Relaxed structures from a DFT study of Lu in place of Ga at the 180° domain wall on (10-10) in wurtzite GaN

They can include metastable forms and reference structures, such as a clean host or a free molecule. Learned potentials proposed many of the starting structures, and made any amorphous part.

The defect with the wall at one place (Ga107LuN108), relaxed in r2SCAN+rVV10:
216
Lattice="10.3488 0 0 0 9.5308 0 0.0003 1.5883 24.8542" pbc="T T T"
N 2.861 2.294 0.971
Ga 4.839 2.294 0.98
N 8.034 2.294 0.968
Ga 10.013 2.294 0.975
N 2.861 5.473 0.971
Ga 4.839 5.473 0.98
N 8.034 5.473 0.968
Ga 10.013 5.473 0.975
N 2.861 8.649 0.972
Ga 4.839 8.649 0.981
N 8.034 8.649 0.97
Ga 10.013 8.648 0.978
Ga 2.232 0.706 1.848
Ga 7.406 0.707 1.846
Ga 2.232 3.884 1.844
Ga 7.405 3.883 1.843
Ga 2.232 7.061 1.848
Ga 7.406 7.06 1.847
N 0.292 0.707 1.859
N 5.466 0.706 1.865
N 0.293 3.883 1.852
N 5.466 3.883 1.862
N 0.292 7.06 1.86
N 5.466 7.06 1.865
N 2.868 0.706 3.69
Ga 4.812 0.706 3.699
N 8.042 0.707 3.689
Ga 9.987 0.707 3.692
N 2.868 3.883 3.685
Ga 4.812 3.883 3.696
N 8.041 3.883 3.685
Ga 9.986 3.883 3.682
N 2.868 7.06 3.691
Ga 4.812 7.06 3.699
N 8.042 7.06 3.689
Ga 9.987 7.059 3.693
N 0.281 2.301 4.589
Ga 2.231 2.297 4.598
N 5.454 2.296 4.606
Ga 7.403 2.296 4.598
N 0.281 5.466 4.589
Ga 2.23 5.469 4.599
N 5.454 5.471 4.606
Ga 7.403 5.47 4.599
N 0.281 8.649 4.595
Ga 2.23 8.649 4.602
N 5.455 8.649 4.608
Ga 7.404 8.649 4.601
N 2.867 2.299 6.433
Ga 4.814 2.297 6.439
N 8.038 2.299 6.434
Ga 9.986 2.307 6.418
N 2.867 5.467 6.434
Ga 4.814 5.469 6.44
N 8.038 5.468 6.434
Ga 9.986 5.459 6.417
N 2.864 8.649 6.44
Ga 4.813 8.649 6.442
N 8.042 8.649 6.436
Ga 9.992 8.649 6.427
N 0.278 0.725 7.31
Ga 2.225 0.713 7.345
Ga 7.401 0.708 7.345
N 0.278 7.042 7.31
Ga 2.225 7.054 7.345
Ga 7.401 7.058 7.345
N 5.454 0.708 7.353
N 0.278 3.883 7.352
Ga 2.228 3.883 7.354
N 5.451 3.883 7.361
Ga 7.399 3.883 7.354
N 5.454 7.058 7.353
Ga 9.991 0.723 9.135
Ga 9.991 7.044 9.135
N 2.873 0.725 9.177
Ga 4.813 0.718 9.187
N 8.034 0.705 9.184
N 2.861 3.883 9.192
Ga 4.812 3.883 9.197
N 8.04 3.883 9.189
Ga 9.99 3.883 9.19
N 2.873 7.041 9.177
Ga 4.813 7.048 9.187
N 8.034 7.061 9.184
N 0.336 8.649 9.913
N 0.268 2.29 10.111
Ga 2.219 2.295 10.105
N 5.454 2.297 10.115
Ga 7.398 2.295 10.099
N 0.268 5.476 10.112
Ga 2.219 5.471 10.105
N 5.454 5.47 10.115
Ga 7.398 5.471 10.099
Ga 2.254 8.649 10.055
N 5.411 8.649 10.105
Ga 7.354 8.648 10.082
N 2.88 2.309 11.937
N 8.038 2.292 11.94
N 2.881 5.457 11.937
N 8.038 5.474 11.94
N 2.822 8.648 11.943
N 7.891 8.649 11.939
Lu 10.029 8.648 11.949
Ga 4.812 2.306 11.958
Ga 9.984 2.325 11.969
Ga 9.984 5.441 11.969
Ga 4.812 5.46 11.958
Ga 4.792 8.649 11.962
Ga 2.24 3.883 12.836
N 5.447 3.883 12.85
Ga 7.421 3.883 12.833
Ga 7.365 7.046 12.834
Ga 7.365 10.251 12.834
N 0.326 0.855 12.942
N 0.263 3.883 12.853
N 0.326 6.91 12.943
Ga 2.282 7.026 12.869
N 5.389 7.052 12.86
N 5.389 10.245 12.86
Ga 2.282 10.271 12.869
Ga 0.338 3.883 14.797
N 2.318 3.883 14.781
Ga 5.524 3.883 14.793
N 7.503 3.883 14.776
Ga 0.379 7.028 14.847
N 2.358 7.062 14.813
Ga 5.502 7.057 14.803
N 7.485 7.057 14.775
N 2.357 10.235 14.813
Ga 5.502 10.24 14.803
N 7.485 10.241 14.775
Ga 0.379 10.27 14.847
Ga 8.126 8.649 15.65
Ga 2.957 2.306 15.678
N 4.895 2.303 15.689
Ga 8.124 2.293 15.662
N 10.063 2.311 15.714
Ga 2.957 5.461 15.678
N 4.895 5.463 15.689
Ga 8.124 5.473 15.662
N 10.063 5.455 15.715
Ga 2.968 8.649 15.689
N 4.902 8.649 15.693
N 10.074 8.649 15.677
Ga 0.369 2.303 17.539
N 2.316 2.299 17.518
Ga 5.546 2.297 17.523
N 7.49 2.295 17.508
Ga 0.369 5.463 17.54
N 2.315 5.468 17.519
Ga 5.546 5.47 17.523
N 7.489 5.471 17.508
Ga 0.367 8.649 17.523
N 2.314 8.649 17.522
Ga 5.553 8.649 17.524
N 7.497 8.649 17.501
Ga 2.954 3.883 18.433
N 4.902 3.883 18.432
Ga 8.125 3.883 18.423
N 10.073 3.883 18.449
Ga 2.952 7.059 18.428
N 4.903 7.06 18.428
Ga 8.128 7.06 18.419
N 10.076 7.06 18.431
Ga 2.953 10.239 18.427
N 4.903 10.237 18.427
Ga 8.128 10.237 18.419
N 10.076 10.237 18.431
Ga 0.364 3.883 20.277
N 2.313 3.883 20.267
Ga 5.539 3.883 20.267
N 7.487 3.883 20.259
Ga 0.364 7.061 20.267
N 2.313 7.059 20.263
Ga 5.538 7.06 20.264
N 7.488 7.061 20.255
Ga 0.364 10.236 20.266
N 2.313 10.238 20.262
Ga 5.539 10.238 20.263
N 7.488 10.237 20.255
Ga 2.956 2.294 21.17
N 4.901 2.294 21.176
Ga 8.13 2.294 21.165
N 10.074 2.292 21.179
Ga 2.956 5.472 21.17
N 4.901 5.473 21.176
Ga 8.13 5.473 21.165
N 10.074 5.474 21.179
Ga 2.956 8.649 21.167
N 4.901 8.649 21.174
Ga 8.13 8.649 21.163
N 10.075 8.649 21.176
Ga 0.362 2.293 23.019
N 2.302 2.294 23.004
Ga 5.537 2.294 23.018
N 7.476 2.294 23
Ga 0.362 5.473 23.019
N 2.302 5.472 23.004
Ga 5.536 5.472 23.018
N 7.476 5.472 23
Ga 0.362 8.649 23.017
N 2.302 8.649 23.002
Ga 5.536 8.649 23.017
N 7.476 8.649 22.998
Ga 2.93 3.883 23.885
N 4.909 3.883 23.894
Ga 8.103 3.883 23.882
N 10.082 3.883 23.891
Ga 2.93 7.061 23.885
N 4.909 7.061 23.894
Ga 8.103 7.061 23.882
N 10.082 7.061 23.892
Ga 2.93 10.237 23.886
N 4.909 10.237 23.895
Ga 8.103 10.237 23.883
N 10.082 10.236 23.894

The defect with the wall at one place (Ga107LuN108), relaxed in r2SCAN+rVV10:
216
Lattice="10.3488 0 0 0 9.5308 0 0.0003 1.5883 24.8542" pbc="T T T"
N 2.862 2.294 0.97
Ga 4.84 2.294 0.979
N 8.035 2.294 0.969
Ga 10.014 2.294 0.976
N 2.862 5.473 0.97
Ga 4.84 5.473 0.979
N 8.035 5.473 0.969
Ga 10.014 5.473 0.976
N 2.862 8.649 0.972
Ga 4.84 8.649 0.98
N 8.035 8.649 0.971
Ga 10.014 8.648 0.979
Ga 2.234 0.706 1.847
Ga 7.408 0.707 1.847
Ga 2.234 3.883 1.844
Ga 7.407 3.883 1.844
Ga 2.234 7.06 1.848
Ga 7.408 7.06 1.848
N 0.294 0.707 1.86
N 5.468 0.706 1.864
N 0.294 3.883 1.852
N 5.468 3.883 1.861
N 0.294 7.06 1.86
N 5.468 7.06 1.864
N 2.87 0.706 3.69
Ga 4.815 0.706 3.699
N 8.044 0.707 3.69
Ga 9.99 0.707 3.693
N 2.871 3.883 3.685
Ga 4.815 3.883 3.696
N 8.043 3.883 3.686
Ga 9.988 3.883 3.682
N 2.87 7.06 3.691
Ga 4.815 7.06 3.699
N 8.044 7.06 3.691
Ga 9.99 7.059 3.694
N 0.284 2.301 4.59
Ga 2.234 2.297 4.599
N 5.457 2.296 4.605
Ga 7.406 2.296 4.6
N 0.284 5.466 4.59
Ga 2.234 5.469 4.599
N 5.457 5.471 4.605
Ga 7.406 5.47 4.6
N 0.284 8.649 4.596
Ga 2.233 8.649 4.602
N 5.458 8.649 4.608
Ga 7.408 8.649 4.603
N 2.871 2.299 6.433
Ga 4.818 2.297 6.439
N 8.042 2.299 6.436
Ga 9.99 2.308 6.418
N 2.871 5.467 6.433
Ga 4.818 5.469 6.439
N 8.042 5.468 6.436
Ga 9.99 5.459 6.418
N 2.868 8.649 6.44
Ga 4.817 8.649 6.442
N 8.046 8.649 6.439
Ga 9.995 8.649 6.428
N 0.282 0.725 7.312
Ga 2.229 0.713 7.345
Ga 7.405 0.708 7.349
N 0.282 7.042 7.312
Ga 2.23 7.054 7.345
Ga 7.405 7.058 7.349
N 5.458 0.708 7.353
N 0.282 3.883 7.354
Ga 2.232 3.883 7.354
N 5.455 3.883 7.36
Ga 7.404 3.883 7.357
N 5.458 7.058 7.353
Ga 9.993 0.723 9.135
Ga 9.993 7.044 9.135
N 2.877 0.725 9.177
Ga 4.817 0.719 9.184
N 8.038 0.705 9.188
N 2.865 3.883 9.191
Ga 4.816 3.883 9.194
N 8.045 3.883 9.192
Ga 9.993 3.883 9.19
N 2.877 7.041 9.177
Ga 4.817 7.048 9.184
N 8.039 7.062 9.188
N 0.341 8.649 9.915
N 0.274 2.29 10.114
Ga 2.227 2.296 10.11
N 5.46 2.297 10.113
Ga 7.407 2.295 10.11
N 0.274 5.477 10.114
Ga 2.227 5.47 10.11
N 5.46 5.469 10.113
Ga 7.408 5.472 10.11
Ga 2.261 8.649 10.059
N 5.414 8.649 10.102
Ga 7.36 8.649 10.094
N 2.877 2.31 11.94
Ga 4.817 2.306 11.948
N 2.877 5.457 11.94
Ga 4.817 5.461 11.948
N 2.815 8.649 11.948
N 7.89 8.649 11.948
Lu 10.035 8.648 11.945
N 8.035 2.292 11.95
Ga 9.991 2.324 11.964
Ga 9.991 5.442 11.965
N 8.036 5.474 11.95
Ga 4.798 8.649 11.952
N 0.278 3.883 12.883
Ga 2.22 3.883 12.864
N 5.456 3.883 12.875
Ga 7.399 3.883 12.864
Ga 2.257 7.021 12.89
Ga 7.353 7.048 12.87
N 5.411 7.052 12.878
N 5.411 10.245 12.878
Ga 7.353 10.249 12.87
Ga 2.257 10.276 12.889
N 0.339 0.855 12.973
N 0.339 6.911 12.974
N 2.871 3.883 14.704
Ga 4.814 3.883 14.719
N 8.053 3.883 14.7
Ga 9.995 3.883 14.731
N 2.883 7.057 14.728
Ga 4.816 7.058 14.735
N 8.047 7.057 14.7
N 2.883 10.241 14.728
Ga 4.816 10.24 14.734
N 8.047 10.241 14.699
Ga 9.992 7.027 14.765
Ga 9.992 10.269 14.765
N 0.265 2.315 15.647
Ga 2.243 2.3 15.605
N 5.447 2.3 15.603
Ga 7.423 2.299 15.592
N 0.265 5.451 15.647
Ga 2.243 5.467 15.605
N 5.447 5.467 15.604
Ga 7.423 5.467 15.592
N 0.262 8.648 15.608
Ga 2.244 8.649 15.596
N 5.452 8.649 15.601
Ga 7.429 8.649 15.589
N 2.325 2.297 17.546
Ga 5.517 2.296 17.546
N 7.497 2.296 17.534
N 2.325 5.47 17.547
Ga 5.517 5.47 17.546
N 7.497 5.471 17.534
N 2.32 8.649 17.538
Ga 5.521 8.648 17.543
N 7.5 8.649 17.532
Ga 0.345 2.303 17.574
Ga 0.346 5.463 17.575
Ga 0.342 8.648 17.553
Ga 2.954 3.883 18.423
N 4.893 3.883 18.433
Ga 8.122 3.883 18.416
Ga 2.951 7.061 18.415
N 4.891 7.061 18.428
Ga 8.125 7.059 18.412
N 10.064 7.061 18.438
Ga 2.951 10.236 18.415
N 4.891 10.236 18.428
Ga 8.125 10.238 18.412
N 10.064 10.236 18.438
N 10.061 3.883 18.457
Ga 0.366 3.883 20.285
N 2.313 3.883 20.265
Ga 5.54 3.883 20.271
N 7.485 3.883 20.259
Ga 0.366 7.061 20.274
N 2.312 7.061 20.259
Ga 5.54 7.06 20.267
N 7.486 7.06 20.256
Ga 0.366 10.236 20.274
N 2.312 10.236 20.259
Ga 5.54 10.237 20.267
N 7.486 10.237 20.255
Ga 2.953 2.293 21.166
N 4.899 2.294 21.174
Ga 8.127 2.294 21.163
N 10.073 2.292 21.18
Ga 2.953 5.473 21.166
N 4.899 5.473 21.174
Ga 8.127 5.472 21.163
N 10.073 5.474 21.18
Ga 2.953 8.649 21.164
N 4.899 8.649 21.173
Ga 8.127 8.649 21.162
N 10.072 8.649 21.177
Ga 0.362 2.293 23.021
N 2.302 2.294 23.002
Ga 5.536 2.294 23.017
N 7.476 2.294 23
Ga 0.362 5.473 23.021
N 2.302 5.472 23.002
Ga 5.536 5.472 23.017
N 7.476 5.472 23
Ga 0.362 8.649 23.019
N 2.302 8.649 23.001
Ga 5.536 8.649 23.016
N 7.476 8.649 22.999
Ga 2.93 3.883 23.884
N 4.909 3.883 23.892
Ga 8.103 3.883 23.882
N 10.082 3.883 23.891
Ga 2.93 7.061 23.884
N 4.909 7.061 23.893
Ga 8.103 7.061 23.882
N 10.081 7.061 23.892
Ga 2.93 10.237 23.885
N 4.909 10.237 23.894
Ga 8.103 10.237 23.884
N 10.082 10.236 23.894
